Relaxed structures from a DFT study of one Y atom on free-standing monolayer 1H-MoTe2 with two Te vacancies, one in each face and as close as they can be

They can include metastable forms and reference structures, such as a clean host or a free molecule. Learned potentials proposed many of the starting structures, and made any amorphous part.

A slab (Mo21Te40Y, net moment 1 μB), relaxed in r2SCAN+rVV10:
62
Lattice="15.928 3.0653 0 -10.6187 12.2614 0 0 0 18" pbc="T T F"
Te -1.706 2.999 6.961
Te 1.711 2.988 6.962
Te 5.296 3.045 6.994
Te 8.899 3.069 7.007
Te 12.56 3.074 6.996
Te -3.533 6.106 6.995
Te 0.002 6.133 6.983
Te 3.527 6.093 6.999
Te 7.085 6.116 6.996
Te 10.644 6.119 6.993
Te -5.333 9.198 6.987
Te -1.778 9.206 6.99
Te 1.786 9.216 6.996
Te 5.303 9.185 6.979
Te 8.828 9.206 7.004
Te -7.25 12.256 6.996
Te -3.588 12.272 7.001
Te 0.005 12.278 6.987
Te 3.571 12.33 6.966
Te 7.031 12.323 6.968
Mo 5.304 13.539 8.714
Mo 1.399 0.939 8.751
Mo 5.23 1.025 8.785
Mo 3.51 4.027 8.783
Mo 14.526 4.015 8.753
Mo 0.003 4.07 8.767
Mo 7.086 4.072 8.791
Mo 10.702 4.096 8.785
Mo 5.304 7.138 8.787
Mo 8.857 7.146 8.79
Mo 12.422 7.105 8.783
Mo -5.31 7.152 8.783
Mo -1.768 7.152 8.78
Mo 1.77 7.156 8.781
Mo -7.131 10.203 8.77
Mo -3.563 10.22 8.782
Mo 0.002 10.233 8.78
Mo 3.582 10.246 8.777
Mo 7.026 10.243 8.778
Mo -1.775 13.279 8.785
Mo 1.809 13.281 8.769
Te 12.598 3.079 10.532
Te -7.287 12.266 10.531
Te 3.621 12.364 10.543
Te 6.982 12.362 10.545
Te 1.686 2.95 10.562
Te -1.685 2.961 10.565
Te 5.296 3.049 10.578
Te 8.9 3.067 10.568
Te -3.53 6.106 10.569
Te 0.001 6.126 10.567
Te 3.522 6.091 10.569
Te 7.082 6.118 10.58
Te 10.643 6.124 10.579
Te -5.338 9.202 10.569
Te -1.776 9.204 10.572
Te 1.789 9.22 10.564
Te 5.301 9.185 10.581
Te 8.824 9.215 10.564
Te -3.587 12.269 10.568
Te 0.015 12.277 10.569
Y 5.31 15.214 11.039

A slab (Mo21Te40Y, net moment 1 μB), relaxed in r2SCAN+rVV10:
62
Lattice="15.928 3.0653 0 -10.6187 12.2614 0 0 0 18" pbc="T T F"
Te -1.685 2.925 6.995
Te 1.735 2.992 6.969
Te 5.317 3.067 6.979
Te 8.883 3.076 6.998
Te 12.478 3.055 6.962
Te -3.53 6.086 7.001
Te 0.006 6.11 6.987
Te 3.536 6.109 7.003
Te 7.084 6.146 6.996
Te 10.637 6.133 6.993
Te -5.331 9.195 6.987
Te -1.778 9.186 6.99
Te 1.784 9.216 6.995
Te 5.301 9.226 6.993
Te 8.815 9.241 7.006
Te -7.157 12.257 6.964
Te -3.569 12.268 6.996
Te -0.008 12.264 6.983
Te 3.561 12.353 6.961
Te 6.98 12.41 6.996
Mo 1.548 0.883 8.714
Mo 14.408 3.812 8.749
Mo 5.259 1.046 8.776
Mo 3.541 4.03 8.778
Mo 0.035 4.052 8.77
Mo 7.09 4.093 8.786
Mo 10.68 4.095 8.782
Mo -1.764 7.133 8.782
Mo 12.42 7.085 8.784
Mo -5.309 7.153 8.785
Mo 1.766 7.154 8.783
Mo 5.307 7.165 8.789
Mo 8.854 7.17 8.79
Mo -3.558 10.214 8.779
Mo -0.005 10.222 8.78
Mo -7.102 10.257 8.769
Mo 3.558 10.273 8.782
Mo 7.025 10.289 8.784
Mo -1.777 13.284 8.781
Mo 1.777 13.297 8.767
Mo 5.183 13.645 8.755
Te -1.676 2.888 10.532
Te 1.728 2.931 10.543
Te -7.214 12.282 10.544
Te 6.956 12.441 10.53
Te 5.319 3.066 10.58
Te 8.887 3.073 10.568
Te 12.524 3.054 10.562
Te -3.528 6.089 10.567
Te 0.005 6.105 10.569
Te 3.531 6.101 10.564
Te 7.083 6.143 10.58
Te 10.634 6.131 10.578
Te -5.335 9.204 10.568
Te -1.778 9.188 10.571
Te 1.782 9.218 10.569
Te 5.298 9.224 10.578
Te 8.816 9.243 10.567
Te -3.575 12.268 10.564
Te -0.001 12.267 10.567
Te 3.582 12.39 10.565
Y 0.08 0.074 11.039

A slab (Mo21Te40Y, net moment 1 μB), relaxed in r2SCAN+rVV10:
62
Lattice="15.928 3.0653 0 -10.6187 12.2614 0 0 0 18" pbc="T T F"
Te -1.667 3.049 6.969
Te 1.724 3.038 6.97
Te 5.312 3.015 7.042
Te 8.957 3.058 7.049
Te -3.511 6.117 7.012
Te 3.558 6.093 7.017
Te 7.123 6.079 7.022
Te 10.702 6.078 7.034
Te 0.021 6.172 6.997
Te 5.335 9.15 7.008
Te -5.321 9.199 7.021
Te -1.764 9.221 7.017
Te 1.804 9.204 7.013
Te 8.873 9.159 7.028
Te 3.586 12.247 6.96
Te 7.082 12.234 6.959
Te -3.59 12.279 7.043
Te 0.041 12.281 7.025
Te 12.71 3.081 7.077
Te -7.341 12.27 7.08
Mo 1.292 1.111 8.793
Mo 3.521 4.042 8.808
Mo 7.122 4.047 8.823
Mo -3.462 4.062 8.807
Mo 0.027 4.132 8.8
Mo 10.783 4.058 8.834
Mo 14.689 4.183 8.794
Mo -5.283 7.139 8.809
Mo 5.341 7.106 8.811
Mo 8.899 7.103 8.816
Mo -1.75 7.165 8.805
Mo 1.795 7.156 8.804
Mo -7.148 10.162 8.797
Mo -3.55 10.226 8.813
Mo 0.03 10.226 8.807
Mo 3.597 10.207 8.803
Mo 7.075 10.193 8.805
Mo 1.884 13.24 8.798
Mo -5.409 13.257 8.834
Mo -1.75 13.273 8.821
Mo 5.338 13.277 8.753
Te -1.655 3.047 10.62
Te 1.709 3.036 10.62
Te 5.307 3.036 10.602
Te 8.947 3.053 10.601
Te 12.726 3.067 10.566
Te -3.506 6.118 10.601
Te 3.55 6.093 10.597
Te 7.12 6.088 10.61
Te 10.702 6.102 10.604
Te 0.021 6.168 10.606
Te 5.333 9.146 10.604
Te -5.327 9.198 10.593
Te -1.76 9.216 10.599
Te 1.805 9.199 10.595
Te 8.873 9.166 10.591
Te 7.058 12.248 10.62
Te -7.353 12.257 10.566
Te -3.577 12.268 10.602
Te 0.053 12.275 10.594
Te 3.612 12.261 10.618
Y 5.354 14.947 11.041

A slab (Mo21Te40Y, net moment 1 μB), relaxed in r2SCAN+rVV10:
62
Lattice="15.928 3.0653 0 -10.6187 12.2614 0 0 0 18" pbc="T T F"
Te 12.274 2.89 7.083
Te -0.007 6.172 7.146
Te 3.585 6.37 7.098
Te -3.461 12.143 7.08
Te 3.359 12.25 7.106
Te 8.813 3.031 7.208
Te 1.814 3.297 7.173
Te -3.51 5.964 7.229
Te 10.668 6.066 7.228
Te 7.1 6.172 7.215
Te -5.319 9.121 7.19
Te -1.829 9.103 7.203
Te 1.713 9.212 7.202
Te 8.81 9.25 7.232
Te 5.314 9.323 7.209
Te -7.05 12.207 7.197
Te -0.109 12.172 7.184
Te -1.571 2.624 7.306
Te 5.283 3.051 7.273
Te 6.81 12.555 7.297
Y 0.771 0.912 9
Mo 3.344 1.97 9
Mo 13.989 3.402 9
Mo 10.607 3.993 9
Mo 7.093 4.11 9
Mo 0.006 4.244 9
Mo 3.554 4.539 9
Mo 12.5 6.95 9
Mo -5.277 7.097 9
Mo -1.766 7.072 9
Mo 1.768 7.178 9
Mo 8.876 7.162 9
Mo 5.327 7.256 9
Mo -7.043 10.165 9
Mo -3.562 10.186 9
Mo -0.09 10.163 9
Mo 3.472 10.242 9
Mo 7.021 10.367 9
Mo -5.035 13.018 9
Mo -1.841 13.216 9
Mo 1.612 13.178 9
Mo 4.705 13.47 9
Te -1.571 2.624 10.694
Te 5.282 3.051 10.727
Te 6.81 12.555 10.703
Te 8.813 3.031 10.792
Te 1.814 3.297 10.827
Te -3.51 5.964 10.771
Te 10.668 6.066 10.772
Te 7.1 6.172 10.785
Te -5.319 9.121 10.81
Te -1.829 9.103 10.797
Te 1.713 9.212 10.797
Te 8.81 9.25 10.768
Te 5.314 9.323 10.791
Te -7.05 12.207 10.803
Te -0.109 12.172 10.816
Te 12.274 2.89 10.917
Te -0.007 6.172 10.854
Te 3.585 6.37 10.902
Te -3.461 12.143 10.92
Te 3.359 12.25 10.894

A slab (Mo21Te40Y, net moment 1 μB), relaxed in r2SCAN+rVV10:
62
Lattice="15.928 3.0653 0 -10.6187 12.2614 0 0 0 18" pbc="T T F"
Te 12.436 3.011 6.971
Te 1.794 3.055 6.959
Te 5.337 3.083 7.009
Te 8.873 3.072 7.018
Te -3.529 6.05 7.043
Te 0.004 6.091 7.021
Te 3.561 6.142 7.03
Te 10.662 6.129 7.042
Te 7.103 6.167 7.023
Te -5.347 9.193 7.026
Te -1.793 9.16 7.018
Te 1.768 9.2 7.012
Te 5.315 9.267 7.035
Te -0.045 12.23 6.998
Te -7.089 12.281 6.961
Te -3.562 12.259 7.014
Te 3.503 12.331 6.971
Te -1.645 2.807 7.081
Te 8.803 9.265 7.051
Te 6.905 12.504 7.078
Mo 1.764 1.025 8.754
Mo 5.292 1.048 8.804
Mo 14.321 3.6 8.793
Mo 0.085 4.028 8.799
Mo 3.564 4.067 8.806
Mo 7.104 4.109 8.812
Mo 10.668 4.066 8.809
Mo -5.309 7.146 8.822
Mo -1.771 7.111 8.814
Mo 12.461 7.051 8.834
Mo 1.769 7.155 8.81
Mo 5.329 7.193 8.817
Mo 8.864 7.181 8.824
Mo -3.561 10.212 8.808
Mo -0.019 10.201 8.806
Mo -7.099 10.31 8.799
Mo 3.523 10.268 8.808
Mo 7.023 10.347 8.835
Mo -1.784 13.274 8.805
Mo 1.717 13.256 8.801
Mo 4.962 13.666 8.795
Te -1.627 2.802 10.566
Te 1.793 3.028 10.623
Te 12.446 3 10.621
Te 5.342 3.083 10.605
Te 8.877 3.065 10.597
Te -3.525 6.067 10.603
Te 0.008 6.086 10.594
Te 3.555 6.139 10.591
Te 10.647 6.115 10.603
Te 7.097 6.159 10.611
Te -5.347 9.207 10.595
Te -1.791 9.166 10.599
Te 1.765 9.203 10.602
Te 5.294 9.255 10.605
Te 8.812 9.259 10.602
Te -0.042 12.233 10.607
Te -7.113 12.296 10.619
Te -3.558 12.262 10.596
Te 3.499 12.341 10.62
Te 6.909 12.524 10.568
Y 0.31 0.201 11.041
